Relaxed point defects in TeHf2N2 (P42/mmc)

Each is one defect in a periodic cell, named by the atoms that it adds and removes. Nearby atoms may have rearranged, and its site needn't be the most stable one. Unless it was free, the lattice is the bulk crystal's, which may come from another functional.

Te in place of one Hf atom (Hf39N40Te21, charge -4), loosely relaxed in r2SCAN:
100
Lattice="7.8064 3.9032 0 -3.9032 7.8064 0 3.9032 0 25.1373" pbc="T T T"
Te 6.707 5.967 1.735
Hf 3.875 1.946 2.283
Hf 0.032 5.848 2.367
Hf 3.987 5.855 2.388
Hf 3.905 9.784 2.36
N -1.939 5.898 2.898
N 2.034 5.886 2.994
N 1.896 9.698 2.993
N 2.025 1.943 3.145
N 3.93 3.886 3.225
N 0.018 7.769 3.273
N 3.92 7.86 3.285
N 5.758 5.842 3.627
N 3.879 11.405 3.626
N 0.046 4.254 3.668
Hf 1.96 7.785 3.941
Hf 1.967 3.818 3.987
Hf -1.982 7.875 3.961
Hf 5.905 7.897 4.03
Hf 5.854 3.802 4.089
Te -1.954 5.897 6.35
Te 1.923 1.955 6.373
Te 1.985 5.844 6.354
Te 1.922 9.689 6.353
Te 5.846 5.849 6.459
Hf 3.884 1.95 8.57
Hf 0.001 5.851 8.556
Hf 3.909 5.856 8.603
Hf 7.778 5.851 8.61
Hf 3.906 9.755 8.562
N -0.008 3.908 9.32
N 3.894 3.897 9.324
N 7.797 3.89 9.323
N -0.01 7.804 9.297
N 3.899 7.814 9.323
N 1.946 1.949 9.62
N 1.937 5.855 9.611
N 1.941 9.751 9.583
N 5.85 9.76 9.587
N 5.849 5.852 9.683
Hf 1.942 3.905 10.28
Hf 5.844 3.886 10.285
Hf -1.954 7.801 10.272
Hf 1.94 7.807 10.268
Hf 5.85 7.818 10.287
Te 3.893 3.897 12.589
Te 7.805 3.895 12.585
Te -0.005 7.801 12.577
Te 3.891 7.809 12.585
Te 7.801 7.8 12.588
Hf 1.946 3.899 14.858
Hf 5.85 3.901 14.857
Hf 9.751 3.904 14.857
Hf 1.948 7.808 14.855
Hf 5.849 7.805 14.855
N 1.947 5.854 15.539
N 5.851 5.853 15.547
N 5.848 9.758 15.545
N 1.946 1.95 15.56
N 5.85 1.951 15.557
N 3.898 3.9 15.849
N 7.801 3.902 15.85
N -0.005 7.808 15.844
N 3.898 7.806 15.847
N 7.8 7.804 15.848
Hf -0.003 5.855 16.546
Hf 3.895 5.853 16.547
Hf 3.899 1.95 16.555
Hf 7.796 5.854 16.554
Hf 3.903 9.757 16.553
Te 5.855 1.959 18.805
Te 5.849 5.846 18.794
Te 9.754 5.844 18.804
Te 1.951 5.855 18.781
Te 5.85 9.769 18.792
Hf 1.967 3.878 21.097
Hf 5.859 3.899 21.127
Hf 9.769 3.912 21.127
Hf 1.957 7.828 21.098
Hf 5.855 7.809 21.088
N 3.905 7.835 21.749
N 7.817 7.766 21.72
N 3.91 3.889 21.781
N 7.814 3.91 21.776
N 0.013 7.825 21.771
N 1.961 5.851 21.955
N 5.853 5.861 22.02
N 5.869 9.754 22.015
N 5.858 1.958 22.081
N 9.778 5.849 22.093
Hf 3.9 5.858 22.76
Hf 7.805 5.875 22.811
Hf 7.834 9.74 22.763
Hf 3.928 9.769 22.812
Hf 3.923 1.936 22.86
Te 0.252 7.567 24.945
Te 7.866 3.849 25.03
Te 4.146 4.15 24.958
Te 7.792 7.791 24.97
Te 3.993 7.877 25.022

Te in place of one Hf atom (Hf39N40Te21, charge +1, atomic moments summing to 0.6 μB), loosely relaxed in r2SCAN:
100
Lattice="7.8064 3.9032 0 -3.9032 7.8064 0 3.9032 0 25.1373" pbc="T T T"
Te 4.075 3.894 0.022
Te 3.927 7.741 0.02
Te -0.227 7.862 0.015
Hf 3.884 1.944 2.333
Te -0.013 1.962 2.336
Hf -0.013 5.859 2.291
Hf 3.902 5.864 2.333
Hf 3.893 9.743 2.3
N -1.961 5.852 3.045
N 1.936 5.864 3.025
N 1.944 9.746 3.027
N 1.924 1.959 3.094
N 5.857 5.852 3.101
N -0.014 3.908 3.29
N 3.892 3.903 3.332
N 7.797 3.898 3.282
N -0.021 7.814 3.312
N 3.901 7.796 3.323
Hf 1.938 7.804 4.033
Hf 1.953 3.94 4.064
Hf 5.836 3.868 4.062
Hf -1.948 7.773 4.061
Hf 5.828 7.84 4.069
Te 1.947 1.956 6.306
Te 5.848 5.847 6.309
Te 1.94 5.86 6.307
Te 1.951 9.752 6.303
Te 5.843 9.756 6.313
Hf 3.891 1.951 8.601
Hf -0.005 5.855 8.604
Hf 3.902 5.855 8.602
Hf 7.799 5.854 8.601
Hf 3.893 9.758 8.605
N -0.007 3.903 9.296
N 3.896 3.903 9.297
N 7.8 3.903 9.298
N -0.008 7.807 9.298
N 3.897 7.806 9.299
N 1.944 1.951 9.575
N 1.944 5.855 9.573
N 5.848 5.854 9.576
N 1.944 9.757 9.572
N 5.847 9.758 9.574
Hf 1.945 3.904 10.295
Hf 5.847 3.902 10.295
Hf -1.959 7.806 10.297
Hf 1.944 7.806 10.295
Hf 5.85 7.807 10.296
Te 3.894 3.9 12.565
Te 7.802 3.901 12.565
Te -0.003 7.801 12.565
Te 3.901 7.8 12.565
Te 7.807 7.803 12.566
Hf 1.947 3.903 14.846
Hf 5.851 3.903 14.846
Hf 9.755 3.904 14.845
Hf 1.948 7.808 14.846
Hf 5.852 7.807 14.845
N 1.948 1.952 15.563
N 5.851 1.953 15.563
N 1.948 5.856 15.557
N 5.852 5.855 15.559
N 5.851 9.759 15.559
N 3.899 3.903 15.838
N 7.803 3.904 15.837
N -0.004 7.808 15.837
N 3.9 7.807 15.837
N 7.803 7.807 15.838
Hf 3.9 1.952 16.54
Hf -0.003 5.856 16.538
Hf 3.898 5.855 16.537
Hf 7.801 5.855 16.539
Hf 3.901 9.759 16.539
Te 1.952 1.954 18.825
Te 5.852 1.951 18.82
Te 1.952 5.858 18.81
Te 5.852 5.851 18.813
Te 5.844 9.764 18.817
Hf 1.95 3.895 21.074
Hf 5.864 3.902 21.083
Hf 9.755 3.913 21.091
Hf 1.954 7.815 21.075
Hf 5.853 7.806 21.07
N 3.905 3.897 21.797
N 7.807 3.906 21.841
N 0.004 7.816 21.805
N 3.906 7.824 21.813
N 7.805 7.789 21.806
N 1.954 5.853 22.039
N 5.858 1.956 22.088
N 5.857 5.858 22.055
N 9.759 5.857 22.1
N 5.854 9.76 22.06
Hf 7.809 9.76 22.743
Hf 3.91 1.964 22.789
Hf 3.905 5.845 22.75
Hf 7.802 5.869 22.783
Hf 3.908 9.748 22.779
Te 4.167 4.067 25.029
Te 7.654 11.554 25.025

Te in place of one Hf atom (Hf39N40Te21, charge -1, atomic moments summing to 0.6 μB), relaxed in r2SCAN:
100
Lattice="7.8064 3.9032 0 -3.9032 7.8064 0 3.9032 0 25.1373" pbc="T T T"
Te -0.668 2.42 1.875
Hf 3.905 1.905 2.323
Hf 0.018 5.891 2.267
Hf 3.985 5.851 2.39
Hf 3.907 9.759 2.407
N -1.914 5.835 2.991
N 1.992 5.822 2.99
N 2.073 1.913 3.145
N 1.927 9.663 3.071
N -0.021 3.931 3.214
N 3.938 3.887 3.279
N 0.026 7.733 3.266
N 5.848 5.782 3.39
N 3.945 7.786 3.359
N 7.786 3.631 3.545
Hf 1.979 3.793 3.956
Hf 1.947 7.742 4.005
Hf -1.983 7.856 4.001
Hf 5.878 3.779 4.14
Hf 5.864 7.886 4.1
Te 1.909 1.942 6.334
Te 1.933 5.779 6.302
Te 5.842 9.762 6.335
Te 5.823 5.835 6.393
Te 1.93 9.647 6.356
Hf 3.873 1.913 8.588
Hf -0.015 5.815 8.58
Hf 3.888 5.818 8.595
Hf 7.771 5.819 8.601
Hf 3.881 9.718 8.591
N -0.024 3.869 9.312
N 3.881 3.864 9.31
N 7.781 3.863 9.309
N -0.025 7.767 9.301
N 3.881 7.77 9.312
N 1.929 1.915 9.594
N 1.925 5.818 9.584
N 5.83 5.819 9.623
N 1.928 9.719 9.589
N 5.833 9.723 9.581
Hf 1.928 3.868 10.286
Hf 5.83 3.862 10.293
Hf -1.974 7.77 10.283
Hf 1.926 7.768 10.284
Hf 5.833 7.777 10.293
Te 3.882 3.876 12.582
Te 7.793 3.878 12.58
Te -0.021 7.782 12.578
Te 3.88 7.781 12.58
Te 7.787 7.789 12.583
Hf 5.838 3.918 14.846
Hf 9.741 3.921 14.849
Hf 1.935 7.824 14.847
Hf 5.838 7.824 14.846
Hf 1.934 3.919 14.85
N 1.936 1.97 15.565
N 5.838 1.97 15.56
N 1.934 5.873 15.556
N 5.839 5.873 15.552
N 5.838 9.778 15.557
N 3.887 3.922 15.844
N 7.789 3.923 15.842
N -0.016 7.827 15.843
N 3.887 7.827 15.842
N 7.789 7.826 15.845
Hf 3.888 1.971 16.549
Hf -0.017 5.876 16.545
Hf 3.887 5.875 16.542
Hf 7.787 5.875 16.545
Hf 3.888 9.779 16.545
Te 1.94 1.981 18.824
Te 5.846 1.986 18.813
Te 1.94 5.877 18.808
Te 5.843 5.883 18.795
Te 5.843 9.811 18.81
Hf 1.965 3.928 21.087
Hf 5.879 3.939 21.082
Hf 9.769 3.951 21.118
Hf 1.953 7.838 21.088
Hf 5.86 7.847 21.057
N 3.922 3.927 21.782
N 7.814 3.937 21.833
N 7.814 7.824 21.765
N 0.013 7.852 21.818
N 3.914 7.86 21.782
N 1.966 5.884 22.035
N 5.868 5.904 21.995
N 5.866 9.793 22.048
N 5.869 1.983 22.059
N 9.774 5.896 22.104
Hf 3.941 2.006 22.809
Hf 3.93 5.889 22.754
Hf 7.807 5.922 22.797
Hf 3.921 9.78 22.787
Hf 7.815 9.767 22.777
Te 4.623 4.142 24.924
Te 8.248 3.919 25.12
Te 7.711 7.786 25.055
Te 3.614 7.851 25.069
Te 7.758 11.568 25.069

Te in place of one Hf atom (Hf39N40Te21, charge -3, atomic moments summing to 0.6 μB), loosely relaxed in r2SCAN:
100
Lattice="7.8064 3.9032 0 -3.9032 7.8064 0 3.9032 0 25.1373" pbc="T T T"
Te 6.81 5.869 1.649
Hf 3.887 1.945 2.291
Hf 0.02 5.86 2.367
Hf 3.994 5.853 2.359
Hf 3.901 9.773 2.366
N -1.95 5.891 2.954
N 2.036 5.879 2.98
N 1.907 9.701 3.038
N 2.043 1.951 3.135
N 3.95 3.904 3.228
N 0.019 7.769 3.296
N 3.938 7.839 3.291
N 5.813 5.867 3.484
N 7.768 3.645 3.558
N 0.015 4.188 3.566
Hf 1.955 3.827 3.956
Hf 1.966 7.775 3.955
Hf -1.993 7.895 3.96
Hf 5.861 3.813 4.107
Hf 5.901 7.919 4.088
Te 1.972 5.843 6.344
Te 1.923 1.962 6.362
Te -1.957 5.905 6.357
Te 5.843 5.857 6.432
Te 1.932 9.7 6.359
Hf 3.884 1.949 8.578
Hf 0 5.852 8.567
Hf 3.901 5.855 8.596
Hf 7.785 5.852 8.602
Hf 3.9 9.755 8.578
N -0.009 3.906 9.318
N 3.893 3.898 9.32
N 7.796 3.894 9.32
N -0.011 7.803 9.305
N 3.897 7.81 9.323
N 1.944 1.948 9.615
N 1.937 5.854 9.607
N 1.94 9.752 9.592
N 5.849 9.758 9.592
N 5.847 5.852 9.652
Hf 1.942 3.902 10.284
Hf 5.843 3.891 10.289
Hf -1.957 7.802 10.28
Hf 1.94 7.806 10.278
Hf 5.849 7.812 10.29
Te 3.893 3.895 12.591
Te 7.804 3.897 12.589
Te -0.006 7.799 12.584
Te 3.893 7.804 12.589
Te 7.8 7.799 12.589
Hf 1.945 3.899 14.854
Hf 5.849 3.9 14.854
Hf 9.751 3.903 14.853
Hf 1.947 7.807 14.852
Hf 5.848 7.804 14.852
N 1.946 5.853 15.543
N 5.848 9.757 15.547
N 1.945 1.949 15.56
N 5.849 1.951 15.558
N 5.85 5.852 15.551
N 3.897 3.9 15.845
N 7.8 3.902 15.847
N -0.006 7.807 15.843
N 3.898 7.805 15.845
N 7.8 7.804 15.846
Hf -0.004 5.854 16.549
Hf 3.898 1.95 16.557
Hf 3.894 5.853 16.551
Hf 7.797 5.853 16.556
Hf 3.901 9.757 16.555
Te 5.851 1.963 18.805
Te 5.847 5.842 18.794
Te 9.752 5.847 18.805
Te 1.943 5.853 18.783
Te 5.854 9.775 18.791
Hf 1.962 3.884 21.098
Hf 5.854 3.903 21.125
Hf 9.761 3.914 21.121
Hf 1.95 7.825 21.096
Hf 5.849 7.807 21.083
N 7.81 7.77 21.728
N 3.905 3.892 21.802
N 7.809 3.91 21.783
N 0.005 7.827 21.787
N 3.899 7.833 21.757
N 1.953 5.854 21.973
N 5.848 5.862 22.034
N 5.861 9.756 22.016
N 5.854 1.959 22.08
N 9.772 5.852 22.095
Hf 3.893 5.869 22.771
Hf 7.802 5.874 22.815
Hf 7.819 9.735 22.763
Hf 3.922 9.765 22.815
Hf 3.92 1.941 22.85
Te 7.872 3.863 25.041
Te 4.105 4.128 25.014
Te 0.244 7.592 24.989
Te 7.842 7.792 24.99
Te 4.015 7.868 25.047

Hf in place of one N atom (Hf41N39Te20, charge +1), loosely relaxed in r2SCAN:
100
Lattice="7.8064 3.9032 0 -3.9032 7.8064 0 3.9032 0 25.1373" pbc="T T T"
Te 3.819 3.948 0.034
Te 4.007 7.803 0.007
Hf -1.958 7.751 1.674
Hf 0.002 2.077 2.317
Hf 3.898 2.105 2.318
Hf 0.048 5.728 2.28
Hf 3.845 9.58 2.286
Hf 3.895 5.89 2.356
N -1.956 5.851 2.94
N 5.877 5.869 2.96
N 1.926 9.812 2.991
N 1.925 5.928 3.095
N -0.212 7.911 3.214
N 8.018 3.999 3.252
N 0.077 3.879 3.385
N 3.883 3.97 3.411
N 3.857 7.782 3.379
Hf 5.945 3.948 3.953
Hf 1.813 7.858 3.994
Hf 5.851 7.85 4.019
Hf 1.986 4.102 4.166
Hf -1.962 7.559 4.396
Te 1.967 1.99 6.269
Te 5.861 5.834 6.261
Te 1.963 9.802 6.26
Te 1.923 5.985 6.357
Te 5.874 9.508 6.419
Hf 3.916 1.951 8.588
Hf 0.02 5.849 8.645
Hf 3.915 5.857 8.602
Hf 7.798 5.853 8.585
Hf 3.884 9.751 8.618
N 0.004 3.891 9.314
N 3.91 3.901 9.29
N 7.804 3.906 9.293
N 0.01 7.81 9.308
N 3.902 7.803 9.316
N 1.959 1.949 9.541
N 1.961 5.847 9.6
N 5.856 5.857 9.565
N 1.953 9.756 9.579
N 5.852 9.759 9.596
Hf 1.962 3.888 10.299
Hf 5.856 3.907 10.297
Hf -1.951 7.812 10.294
Hf 1.955 7.804 10.315
Hf 5.857 7.806 10.31
Te 0.007 3.901 12.575
Te 3.902 3.904 12.569
Te 7.808 3.906 12.567
Te -0.001 7.807 12.575
Te 3.911 7.809 12.58
Hf 1.951 3.909 14.863
Hf 5.856 3.908 14.861
Hf 9.76 3.908 14.862
Hf 1.953 7.811 14.864
Hf 5.857 7.811 14.865
N 1.953 1.956 15.575
N 5.855 1.957 15.574
N 1.953 5.86 15.578
N 5.856 5.859 15.577
N 5.856 9.763 15.575
N 3.905 3.909 15.85
N 7.807 3.908 15.848
N 0.001 7.812 15.852
N 3.904 7.811 15.854
N 7.808 7.811 15.854
Hf 3.904 1.959 16.558
Hf 0 5.861 16.56
Hf 3.904 5.86 16.561
Hf 7.809 5.86 16.559
Hf 3.904 9.764 16.558
Te 1.951 1.976 18.839
Te 5.852 1.976 18.84
Te 1.952 5.872 18.843
Te 5.859 5.873 18.844
Te 5.854 9.774 18.838
Hf 1.945 3.927 21.108
Hf 5.851 3.93 21.106
Hf 9.748 3.929 21.093
Hf 1.952 7.829 21.094
Hf 5.857 7.826 21.102
N 3.898 3.932 21.833
N 7.803 3.934 21.841
N -0.004 7.832 21.809
N 3.902 7.831 21.823
N 7.803 7.824 21.847
N 5.855 1.975 22.09
N 1.946 5.882 22.098
N 5.853 5.878 22.101
N 9.752 5.877 22.091
N 5.852 9.784 22.081
Hf 3.898 1.966 22.783
Hf 3.902 5.879 22.799
Hf 7.804 5.872 22.814
Hf 3.903 9.781 22.794
Hf 7.799 9.79 22.796
Te 11.446 3.941 25.049
Te 3.902 3.92 25.128
Te 4.166 7.86 25.071

Hf in place of one N atom (Hf41N39Te20, charge +3), relaxed in r2SCAN:
100
Lattice="7.8064 3.9032 0 -3.9032 7.8064 0 3.9032 0 25.1373" pbc="T T T"
Te 0.001 3.887 0.004
Te 3.791 3.935 0.046
Te 0.334 7.766 0.003
Te 4.035 7.793 0.024
Hf -1.964 7.753 1.617
Hf -0.05 2.099 2.289
Hf 3.926 2.142 2.296
Hf 0.076 5.674 2.259
Hf 3.872 5.904 2.339
Hf 3.85 9.571 2.267
N -1.932 5.841 2.869
N 5.853 5.871 2.945
N 1.933 9.825 2.966
N 1.908 5.951 3.109
N 8.057 4.017 3.246
N -0.262 7.967 3.254
N 0.118 3.844 3.387
N 3.851 3.947 3.417
N 3.853 7.789 3.388
Hf 5.94 3.958 3.967
Hf 5.847 7.845 4.009
Hf 1.815 7.899 4.01
Hf 1.991 4.178 4.246
Hf -1.953 7.579 4.411
Te 5.841 5.843 6.237
Te 1.979 9.85 6.237
Te 1.955 1.995 6.251
Te 1.92 6.073 6.363
Te 5.876 9.519 6.4
Hf 3.92 1.965 8.599
Hf 3.916 5.872 8.62
Hf 7.793 5.869 8.598
Hf 3.883 9.766 8.63
Hf 0.017 5.863 8.664
N 0.002 3.905 9.318
N 3.911 3.913 9.292
N 7.802 3.921 9.292
N 0.01 7.826 9.309
N 3.902 7.817 9.319
N 1.958 1.963 9.528
N 1.962 5.86 9.602
N 5.853 5.872 9.564
N 1.953 9.77 9.576
N 5.851 9.773 9.59
Hf 1.964 3.899 10.306
Hf 5.855 3.92 10.306
Hf -1.953 7.828 10.297
Hf 1.955 7.818 10.324
Hf 5.854 7.821 10.319
Te 0.007 3.908 12.569
Te 3.904 3.884 12.563
Te 7.811 3.947 12.56
Te -0.008 7.777 12.566
Te 3.908 7.835 12.575
Hf 1.953 3.906 14.876
Hf 5.855 3.906 14.873
Hf 9.76 3.905 14.876
Hf 1.954 7.809 14.875
Hf 5.855 7.81 14.878
N 1.953 1.953 15.582
N 5.856 1.954 15.581
N 1.954 5.857 15.584
N 5.856 5.857 15.582
N 5.856 9.761 15.586
N 3.905 3.906 15.851
N 7.806 3.905 15.85
N 0.002 7.809 15.853
N 3.904 7.809 15.856
N 7.808 7.809 15.855
Hf 3.905 1.954 16.562
Hf 0.002 5.858 16.565
Hf 3.905 5.857 16.564
Hf 7.808 5.857 16.562
Hf 3.903 9.761 16.563
Te 1.951 1.956 18.842
Te 5.854 1.958 18.846
Te 1.954 5.859 18.847
Te 5.857 5.857 18.847
Te 5.851 9.759 18.846
Hf 1.946 3.907 21.083
Hf 5.853 3.91 21.085
Hf 9.754 3.906 21.08
Hf 1.955 7.811 21.089
Hf 5.849 7.811 21.09
N 3.899 3.909 21.823
N 7.805 3.909 21.84
N -0.002 7.809 21.821
N 3.902 7.811 21.849
N 7.801 7.809 21.838
N 5.858 1.957 22.096
N 1.947 5.859 22.096
N 5.854 5.856 22.094
N 9.751 5.859 22.083
N 5.849 9.764 22.094
Hf 3.898 1.954 22.756
Hf 3.903 5.856 22.773
Hf 7.805 5.856 22.786
Hf 3.901 9.78 22.786
Hf 7.802 9.754 22.773
Te 11.422 3.941 25.073

Hf in place of one N atom (Hf41N39Te20, charge +5, atomic moments summing to 1.5 μB), loosely relaxed in r2SCAN:
100
Lattice="7.8064 3.9032 0 -3.9032 7.8064 0 3.9032 0 25.1373" pbc="T T T"
Te -0.001 3.898 0.011
Te 4.058 7.819 0.042
Te 3.762 3.909 0.062
Hf -1.94 7.767 1.598
Hf 0.078 5.687 2.246
Hf -0.058 2.078 2.285
Hf 3.941 2.125 2.309
Hf 3.872 5.889 2.316
Hf 3.831 9.586 2.28
N -1.937 5.848 2.886
N 5.845 5.882 2.971
N 1.93 9.816 3
N 1.922 5.927 3.1
N 7.981 3.987 3.23
N -0.197 7.927 3.213
N 0.09 3.855 3.38
N 3.859 3.935 3.405
N 3.849 7.805 3.376
Hf 5.926 3.959 3.978
Hf 5.841 7.832 4.01
Hf 1.823 7.865 4.01
Hf 1.981 4.134 4.212
Hf -1.965 7.615 4.335
Te 1.952 1.99 6.244
Te 1.977 9.827 6.243
Te 5.848 5.855 6.254
Te 1.916 6.027 6.36
Te 5.889 9.561 6.372
Hf 3.942 1.942 8.545
Hf 0.025 5.862 8.642
Hf 3.918 5.86 8.576
Hf 7.775 5.879 8.566
Hf 3.877 9.788 8.569
N -0.002 3.903 9.327
N 3.924 3.898 9.273
N 7.789 3.925 9.303
N 0.027 7.827 9.332
N 3.899 7.824 9.273
N 1.96 1.953 9.454
N 1.966 9.771 9.541
N 5.848 9.789 9.549
N 1.983 5.85 9.604
N 5.832 5.87 9.566
Hf 2.01 3.867 10.243
Hf -1.971 7.843 10.248
Hf 5.846 3.913 10.284
Hf 1.991 7.822 10.282
Hf 5.806 7.841 10.254
Te 3.924 3.223 12.555
Te 0.023 4.164 12.578
Te 7.869 4.76 12.555
Te -0.052 7.115 12.577
Te 3.89 8.251 12.574
Hf 1.99 3.876 14.941
Hf 5.841 3.899 14.894
Hf 9.743 3.915 14.924
Hf 1.981 7.81 14.92
Hf 5.813 7.826 14.945
N 5.862 1.955 15.612
N 1.969 5.846 15.581
N 5.834 5.853 15.583
N 5.852 9.773 15.624
N 1.954 1.941 15.651
N 7.791 3.907 15.836
N 0.015 7.808 15.842
N 3.914 3.89 15.87
N 3.898 7.814 15.899
N 7.803 7.803 15.856
Hf 3.921 1.933 16.617
Hf 3.905 5.846 16.606
Hf 0.01 5.855 16.589
Hf 7.788 5.86 16.598
Hf 3.892 9.78 16.618
Te 1.951 5.854 18.839
Te 5.856 5.856 18.843
Te 9.747 5.86 18.848
Te 5.864 9.766 18.846
Te 5.855 1.961 18.853
Hf 1.945 3.902 21.098
Hf 5.857 3.913 21.101
Hf 9.755 3.91 21.098
Hf 1.953 7.81 21.097
Hf 5.855 7.814 21.1
N 3.902 3.909 21.827
N -0.001 7.813 21.831
N 3.903 7.811 21.839
N 7.807 3.912 21.854
N 7.802 7.809 21.852
N 5.86 1.958 22.091
N 1.947 5.86 22.09
N 5.857 5.859 22.093
N 9.752 5.862 22.095
N 5.853 9.764 22.091
Hf 3.903 1.956 22.762
Hf 3.902 5.857 22.767
Hf 7.805 5.858 22.798
Hf 3.902 9.774 22.782
Hf 7.805 9.756 22.779
Te 11.391 3.954 25.096
Te 4.251 7.783 25.108

Hf in place of one N atom (Hf41N39Te20, charge -1), loosely relaxed in r2SCAN:
100
Lattice="7.8064 3.9032 0 -3.9032 7.8064 0 3.9032 0 25.1373" pbc="T T T"
Te 3.797 3.966 0.013
Te 4.025 7.823 0.002
Hf -1.957 7.663 1.621
Hf 0.098 2.092 2.339
Hf 3.808 2.103 2.338
Hf 0.098 5.709 2.301
Hf 3.819 9.559 2.318
Hf 3.918 5.905 2.394
N -1.948 5.829 2.895
N 5.926 5.876 2.984
N 1.877 9.811 3
N 1.96 5.917 3.145
N -0.208 7.838 3.073
N 8.033 3.961 3.181
N 0.097 3.883 3.413
N 3.912 4.001 3.398
N 3.859 7.78 3.407
Hf 5.959 3.956 3.919
Hf 1.779 7.866 3.969
Hf 5.875 7.878 4.003
Hf 2.022 4.037 4.173
Hf -1.956 7.637 4.345
Te 1.956 1.979 6.332
Te 5.857 5.825 6.294
Te 1.96 9.792 6.271
Te 1.908 5.978 6.377
Te 5.891 9.582 6.398
Hf 3.903 1.945 8.579
Hf 0.017 5.844 8.63
Hf 3.907 5.848 8.586
Hf 7.805 5.848 8.588
Hf 3.885 9.747 8.593
N 0 3.888 9.329
N 3.901 3.894 9.302
N 7.803 3.898 9.304
N 0.004 7.805 9.323
N 3.899 7.799 9.311
N 1.953 1.943 9.588
N 1.957 5.845 9.617
N 5.848 5.849 9.582
N 1.95 9.753 9.58
N 5.849 9.751 9.6
Hf 1.96 3.886 10.3
Hf 5.853 3.899 10.284
Hf -1.954 7.801 10.29
Hf 1.953 7.803 10.299
Hf 5.849 7.799 10.295
Te 3.905 3.902 12.584
Te 7.803 3.903 12.581
Te 0 7.805 12.589
Te 3.905 7.807 12.589
Te 7.803 7.803 12.589
Hf 1.948 3.908 14.864
Hf 5.853 3.908 14.862
Hf 9.757 3.907 14.863
Hf 1.948 7.811 14.865
Hf 5.855 7.81 14.865
N 1.95 1.956 15.574
N 5.852 1.957 15.573
N 1.949 5.859 15.574
N 5.853 5.859 15.575
N 5.853 9.763 15.574
N 3.901 3.909 15.856
N 7.804 3.908 15.855
N -0.002 7.812 15.859
N 3.901 7.811 15.858
N 7.805 7.811 15.86
Hf 3.901 1.959 16.565
Hf -0.002 5.861 16.566
Hf 3.901 5.861 16.565
Hf 7.804 5.86 16.565
Hf 3.902 9.764 16.564
Te 1.948 1.982 18.835
Te 5.851 1.986 18.831
Te 1.95 5.872 18.832
Te 5.857 5.876 18.833
Te 5.851 9.781 18.831
Hf 1.941 3.931 21.127
Hf 5.849 3.938 21.122
Hf 9.749 3.937 21.114
Hf 1.952 7.838 21.105
Hf 5.863 7.835 21.117
N 3.896 3.936 21.825
N 7.8 3.941 21.834
N -0.002 7.844 21.8
N 3.905 7.842 21.801
N 7.805 7.832 21.857
N 5.857 1.982 22.087
N 1.945 5.894 22.076
N 5.855 5.888 22.081
N 9.749 5.883 22.093
N 5.856 9.795 22.072
Hf 3.898 1.974 22.803
Hf 3.9 5.894 22.814
Hf 7.795 5.869 22.841
Hf 3.905 9.785 22.814
Hf 7.804 9.803 22.821
Te 11.415 3.944 25.021
Te 4.179 7.849 25.019
Te 3.899 3.938 25.097

Hf in place of one N atom (Hf41N39Te20, charge -3), relaxed in r2SCAN:
100
Lattice="7.8064 3.9032 0 -3.9032 7.8064 0 3.9032 0 25.1373" pbc="T T T"
Te 3.815 3.97 0.012
Te 4.015 7.814 -0.002
Hf -1.947 7.658 1.603
Hf 0.095 5.706 2.322
Hf 3.823 9.578 2.327
Hf 0.154 2.099 2.379
Hf 3.774 2.109 2.364
Hf 3.931 5.912 2.396
N -1.941 5.825 2.915
N 5.94 5.885 2.977
N 1.874 9.814 2.982
N 1.972 5.931 3.124
N -0.201 7.826 3.064
N 8.027 3.935 3.167
N 0.097 3.896 3.45
N 3.919 4.017 3.417
N 3.86 7.787 3.412
Hf 5.974 3.953 3.902
Hf 1.77 7.878 3.953
Hf 5.87 7.873 4
Hf 2.034 4.062 4.175
Hf -1.941 7.68 4.323
Te 1.955 1.987 6.341
Te 5.856 5.811 6.298
Te 1.963 9.797 6.27
Te 1.913 6.003 6.386
Te 5.882 9.608 6.399
Hf 3.897 1.951 8.577
Hf 0.016 5.85 8.625
Hf 3.911 5.85 8.582
Hf 7.801 5.856 8.587
Hf 3.886 9.748 8.589
N 0 3.892 9.323
N 3.896 3.898 9.303
N 7.797 3.903 9.297
N 0.004 7.812 9.319
N 3.89 7.799 9.31
N 1.949 1.949 9.578
N 1.957 5.848 9.617
N 5.844 5.851 9.575
N 1.945 9.758 9.578
N 5.846 9.755 9.597
Hf 1.958 3.892 10.294
Hf 5.854 3.902 10.278
Hf -1.955 7.805 10.276
Hf 1.952 7.807 10.293
Hf 5.845 7.805 10.279
Te 3.901 3.909 12.587
Te 7.8 3.913 12.571
Te -0.008 7.809 12.587
Te 3.9 7.816 12.587
Te 7.795 7.81 12.583
Hf 1.942 3.903 14.88
Hf 5.851 3.914 14.879
Hf 9.754 3.913 14.873
Hf 1.946 7.811 14.888
Hf 5.851 7.809 14.875
N 1.951 1.959 15.584
N 5.854 1.959 15.577
N 1.939 5.861 15.574
N 5.846 5.858 15.582
N 5.849 9.764 15.576
N 7.809 3.911 15.847
N 3.895 3.91 15.856
N -0.017 7.814 15.859
N 3.907 7.813 15.858
N 7.795 7.81 15.855
Hf 3.913 1.959 16.565
Hf -0.006 5.862 16.559
Hf 3.882 5.863 16.564
Hf 7.801 5.859 16.569
Hf 3.895 9.767 16.556
Te 1.942 1.977 18.837
Te 5.85 1.978 18.831
Te 1.942 5.866 18.829
Te 5.852 5.869 18.834
Te 5.849 9.773 18.829
Hf 1.944 3.917 21.135
Hf 5.845 3.927 21.129
Hf 9.747 3.933 21.115
Hf 1.956 7.83 21.109
Hf 5.865 7.821 21.114
N 3.897 3.921 21.833
N 7.798 3.934 21.831
N -0.004 7.834 21.791
N 3.91 7.832 21.795
N 7.805 7.818 21.849
N 5.857 1.971 22.097
N 1.952 5.883 22.073
N 5.851 5.88 22.08
N 9.751 5.868 22.105
N 5.857 9.786 22.068
Hf 3.898 1.965 22.815
Hf 3.904 5.885 22.822
Hf 7.792 5.857 22.848
Hf 3.912 9.774 22.809
Hf 7.805 9.795 22.806
Te 11.426 3.894 25.007
Te 4.188 7.845 25.004
Te 3.915 3.918 25.104
